Relaxed point defects in Cs2AgI3 (Pnma)

Each is one defect in a periodic cell, named by the atoms that it adds and removes. Nearby atoms may have rearranged, and its site needn't be the most stable one. Unless it was free, the lattice is the bulk crystal's, which may come from another functional.

Te in place of one I atom (Ag8Cs16I23Te, charge -1), loosely relaxed in r2SCAN+rVV10:
48
Lattice="0 -9.8178 0 -14.5048 0 0 0 0 -15.2245" pbc="T T T"
Cs -4.668 -8.586 -14.966
Cs -4.646 -3.677 -14.949
I -12.604 -3.686 -14.496
I -12.652 -8.595 -14.426
I -8.081 -8.59 -13.177
I -8.075 -3.682 -13.199
Cs -0.21 -6.131 -12.526
Cs -0.213 -1.242 -12.525
Ag -10.787 -8.587 -12.306
Ag -10.78 -3.679 -12.316
I -4.022 -6.139 -11.988
I -4.019 -1.223 -11.989
I -11.286 -6.13 -10.844
I -11.283 -1.23 -10.845
Ag -3.522 -8.587 -10.514
Ag -3.526 -3.679 -10.534
Cs -7.482 -6.129 -10.323
Cs -7.483 -1.231 -10.321
I -0.803 -8.594 -9.682
I -0.818 -3.683 -9.677
I -5.339 -8.589 -8.342
I -5.327 -3.682 -8.347
Cs -11.909 -3.683 -7.868
Cs -11.885 -8.593 -7.793
Cs -2.58 -6.145 -7.319
Cs -2.582 -1.221 -7.318
I -9.16 -6.083 -6.933
I -9.158 -1.281 -6.924
I -13.716 -6.085 -5.606
I -13.717 -1.271 -5.608
Cs -7.177 -8.593 -4.894
Cs -7.069 -3.683 -4.913
Ag -10.945 -6.386 -4.589
Ag -10.948 -0.987 -4.572
I -3.264 -8.59 -4.369
I -3.237 -3.683 -4.376
I -10.54 -3.684 -3.396
Te -10.456 -8.592 -3.124
Ag -3.701 -6.137 -2.914
Ag -3.695 -1.232 -2.915
Cs -14.194 -8.583 -2.767
Cs -14.257 -3.676 -2.725
I -6.392 -1.25 -2.051
I -6.394 -6.109 -2.047
I -1.874 -6.142 -0.741
I -1.87 -1.204 -0.741
Cs -9.876 -6.122 -0.38
Cs -9.873 -1.24 -0.385

Te in place of one I atom (Ag8Cs16I23Te, charge +1), loosely relaxed in r2SCAN+rVV10:
48
Lattice="0 -9.8178 0 -14.5048 0 0 0 0 -15.2245" pbc="T T T"
Cs -4.625 -8.587 -14.925
Cs -4.547 -3.679 -14.909
I -12.539 -3.702 -14.426
I -8.032 -8.596 -13.19
I -7.929 -3.702 -12.899
Cs -0.296 -6.116 -12.522
Cs -0.306 -1.284 -12.525
Ag -10.68 -3.687 -12.316
I -4.095 -6.137 -11.941
I -4.098 -1.229 -11.944
Ag -10.396 -8.588 -11.809
I -11.338 -6.161 -10.886
I -11.347 -1.204 -10.91
Ag -3.636 -8.593 -10.496
Ag -3.594 -3.679 -10.5
Cs -7.512 -6.199 -10.134
Cs -7.518 -1.174 -10.146
I -0.885 -8.604 -9.749
I -0.848 -3.695 -9.685
I -5.377 -8.6 -8.253
I -5.403 -3.681 -8.301
Cs -12.092 -8.596 -7.877
Cs -11.883 -3.685 -7.888
Cs -2.629 -6.126 -7.354
Cs -2.618 -1.241 -7.348
I -9.313 -6.268 -6.661
I -9.311 -1.113 -6.682
I -13.756 -6.004 -5.622
I -13.743 -1.351 -5.615
Cs -7.072 -3.688 -4.905
Cs -7.061 -8.601 -4.794
Ag -11.141 -6.26 -4.473
Ag -11.119 -1.061 -4.479
I -3.41 -8.579 -4.44
I -3.212 -3.67 -4.371
I -10.551 -3.667 -3.255
Cs -0.082 -8.586 -3.103
Te -10.642 -8.573 -3.031
Ag -3.616 -6.115 -2.933
Ag -3.62 -1.216 -2.934
Cs -14.289 -3.677 -2.644
I -6.321 -6.095 -2.05
I -6.321 -1.267 -2.044
I -1.822 -6.208 -0.735
I -1.821 -1.142 -0.739
I -11.999 -8.611 -0.523
Cs -9.539 -5.885 -0.242
Cs -9.536 -1.492 -0.231

Te in place of one I atom (Ag8Cs16I23Te, charge +2, atomic moments summing to 0.7 μB), loosely relaxed in r2SCAN+rVV10:
48
Lattice="0 -9.8178 0 -14.5048 0 0 0 0 -15.2245" pbc="T T T"
Cs -10.081 -1.342 -15.107
Cs -4.736 -8.552 -14.889
Cs -4.715 -3.771 -14.873
I -12.59 -8.535 -14.469
I -12.676 -3.849 -14.413
I -8.072 -8.659 -13.147
I -8.071 -3.748 -13.123
Cs -0.264 -6.196 -12.458
Cs -0.205 -1.251 -12.545
Ag -10.777 -8.564 -12.263
Ag -10.805 -3.762 -12.263
I -4.019 -6.137 -11.958
I -4.02 -1.278 -12.043
I -11.224 -1.247 -10.887
I -11.285 -6.167 -10.812
Ag -3.413 -8.64 -10.7
Ag -3.568 -3.664 -10.522
Cs -7.468 -6.185 -10.335
Cs -7.45 -1.302 -10.308
I -0.781 -8.667 -9.685
I -0.846 -3.666 -9.708
I -5.241 -8.67 -8.541
I -5.357 -3.734 -8.318
Cs -12.002 -8.575 -7.951
Cs -12.039 -3.601 -8.024
Cs -2.535 -6.157 -7.443
Cs -2.563 -1.26 -7.366
I -9.271 -6.033 -6.942
I -9.195 -0.998 -6.675
I -13.704 -6.267 -5.408
I -13.615 -1.253 -5.385
Cs -6.679 -8.084 -5.336
Ag -11.106 -5.57 -4.966
Cs -7.098 -3.638 -4.979
Ag -10.987 -1.363 -4.52
I -3.121 -8.547 -4.394
I -3.319 -3.724 -4.39
Te -9.673 -9.148 -3.282
Ag -3.043 -1.234 -3.241
I -10.437 -3.73 -3.026
Ag -3.733 -6.149 -2.823
Cs -14.34 -3.763 -2.589
Cs -14.3 -8.653 -2.521
I -7.375 -0.615 -2.431
I -6.474 -6.089 -2.117
I -1.948 -6.188 -0.676
I -2.057 -1.265 -0.679
Cs -9.792 -6.186 -0.157

Te in place of one I atom (Ag8Cs16I23Te, charge +3), loosely relaxed in r2SCAN+rVV10:
48
Lattice="0 -9.8178 0 -14.5048 0 0 0 0 -15.2245" pbc="T T T"
Cs -10.059 -1.334 -15.132
Cs -4.771 -8.562 -14.907
Cs -4.768 -3.76 -14.891
I -12.577 -8.52 -14.431
I -12.661 -3.843 -14.397
I -8.067 -8.657 -13.122
I -8.083 -3.75 -13.112
Cs -0.196 -1.239 -12.554
Cs -0.268 -6.184 -12.465
Ag -10.767 -8.566 -12.254
Ag -10.81 -3.761 -12.262
I -4.005 -1.259 -12.007
I -4.009 -6.121 -11.931
I -11.219 -1.255 -10.918
I -11.278 -6.168 -10.837
Ag -3.413 -8.623 -10.698
Ag -3.564 -3.66 -10.521
Cs -7.478 -6.183 -10.329
Cs -7.47 -1.315 -10.303
I -0.786 -8.654 -9.698
I -0.848 -3.653 -9.724
I -5.227 -8.688 -8.575
I -5.335 -3.729 -8.338
Cs -12.041 -3.597 -8.02
Cs -12.01 -8.578 -7.942
Cs -2.513 -6.145 -7.418
Cs -2.529 -1.258 -7.338
I -9.277 -6.03 -6.956
I -9.204 -1.005 -6.704
I -13.706 -6.277 -5.397
I -13.597 -1.261 -5.373
Cs -6.686 -8.088 -5.346
Ag -11.112 -5.591 -4.98
Cs -7.106 -3.637 -4.988
Ag -10.966 -1.354 -4.523
I -3.096 -8.535 -4.368
I -3.327 -3.714 -4.365
Te -9.65 -9.154 -3.283
Ag -3.06 -1.22 -3.227
I -10.451 -3.741 -3.056
Ag -3.758 -6.151 -2.832
Cs -14.341 -3.771 -2.577
Cs -14.278 -8.669 -2.494
I -7.355 -0.632 -2.447
I -6.49 -6.113 -2.133
I -1.993 -6.186 -0.674
I -2.093 -1.285 -0.662
Cs -9.775 -6.196 -0.177

Te in place of one I atom (Ag16Cs32I47Te, atomic moments summing to 0.6 μB), relaxed in r2SCAN+rVV10:
96
Lattice="-14.5048 -9.8178 0 14.5048 -9.8178 0 0 -9.8178 15.2245" pbc="T T T"
Cs -4.658 -13.498 0.275
Cs -4.669 -8.591 0.278
Cs 9.849 -8.591 0.269
Cs -4.659 -3.685 0.275
I 1.97 -8.596 0.598
I 1.911 -18.411 0.725
I 1.903 -13.511 0.728
I 1.903 -3.675 0.728
I 6.454 -8.592 2.019
I -8.05 -13.468 2.077
I 6.457 -13.536 2.077
I -8.063 -8.594 2.054
Cs -0.22 -20.863 2.693
Cs -0.22 -15.956 2.694
Cs -0.204 -11.022 2.668
Cs -0.203 -6.163 2.667
Ag 3.736 -8.592 2.834
Ag 3.729 -18.411 2.905
Ag -10.774 -13.501 2.899
Ag 3.731 -13.502 2.898
I -4.017 -15.954 3.248
I 10.488 -11.047 3.248
I -4.023 -11.045 3.252
I -4.021 -6.137 3.251
I 3.241 -15.954 4.349
I -11.265 -11.05 4.349
I 3.246 -11.028 4.317
I 3.246 -6.157 4.317
Ag -3.53 -18.41 4.688
Ag -3.528 -13.501 4.69
Ag 10.977 -13.5 4.691
Ag -3.531 -8.591 4.689
Cs -7.468 -15.97 4.891
Cs 7.018 -15.963 4.942
Cs -7.489 -11.039 4.945
Cs 7.036 -11.031 4.893
I -0.821 -18.409 5.536
I -0.814 -13.492 5.531
I 13.692 -13.509 5.53
I -0.82 -8.59 5.533
I -5.344 -18.408 6.872
I -5.354 -13.506 6.87
I 9.151 -13.494 6.87
I -5.354 -8.592 6.872
Cs 2.547 -18.416 7.312
Cs -11.919 -13.512 7.326
Cs 2.586 -13.498 7.325
Cs 2.574 -8.597 7.3
Cs -2.586 -20.867 7.891
Cs -2.586 -15.951 7.89
Cs 11.903 -15.952 7.88
Cs -2.602 -11.048 7.881
I -9.168 -15.968 8.312
I 5.335 -11.039 8.316
I 5.276 -20.845 8.416
I 5.278 -15.98 8.411
I -13.716 -15.967 9.642
I 0.788 -11.037 9.644
I 0.82 -20.894 9.655
I 0.82 -15.929 9.653
Cs -7.047 -18.412 10.3
Cs 7.503 -18.41 10.308
Cs -7.049 -13.513 10.309
Cs 7.455 -13.492 10.309
Ag -11.006 -15.959 10.486
Ag 3.498 -11.052 10.49
Ag 3.512 -20.607 10.674
Ag 3.51 -16.236 10.657
I -3.266 -18.409 10.848
I -3.244 -23.315 10.853
I 11.275 -18.409 10.856
I -3.242 -13.503 10.853
I 3.972 -23.313 11.91
I -10.511 -18.413 11.938
I 3.973 -13.517 11.908
Te 4.068 -18.416 12.139
Ag -3.729 -20.864 12.3
Ag -3.729 -15.953 12.3
Ag 10.787 -15.953 12.299
Ag -3.719 -11.048 12.3
Cs 0.176 -18.411 12.446
Cs 0.214 -23.327 12.51
Cs 0.216 -13.496 12.509
Cs 0.214 -8.593 12.509
I 8.077 -20.867 13.145
I 8.078 -15.951 13.147
I -6.439 -20.861 13.156
I -6.439 -15.958 13.155
I -1.904 -25.775 14.485
I -1.905 -20.856 14.478
I -1.904 -15.962 14.477
I -1.904 -11.045 14.484
Cs 4.659 -25.772 14.899
Cs 4.718 -20.956 14.945
Cs -9.846 -20.871 14.896
Cs 4.716 -15.869 14.946
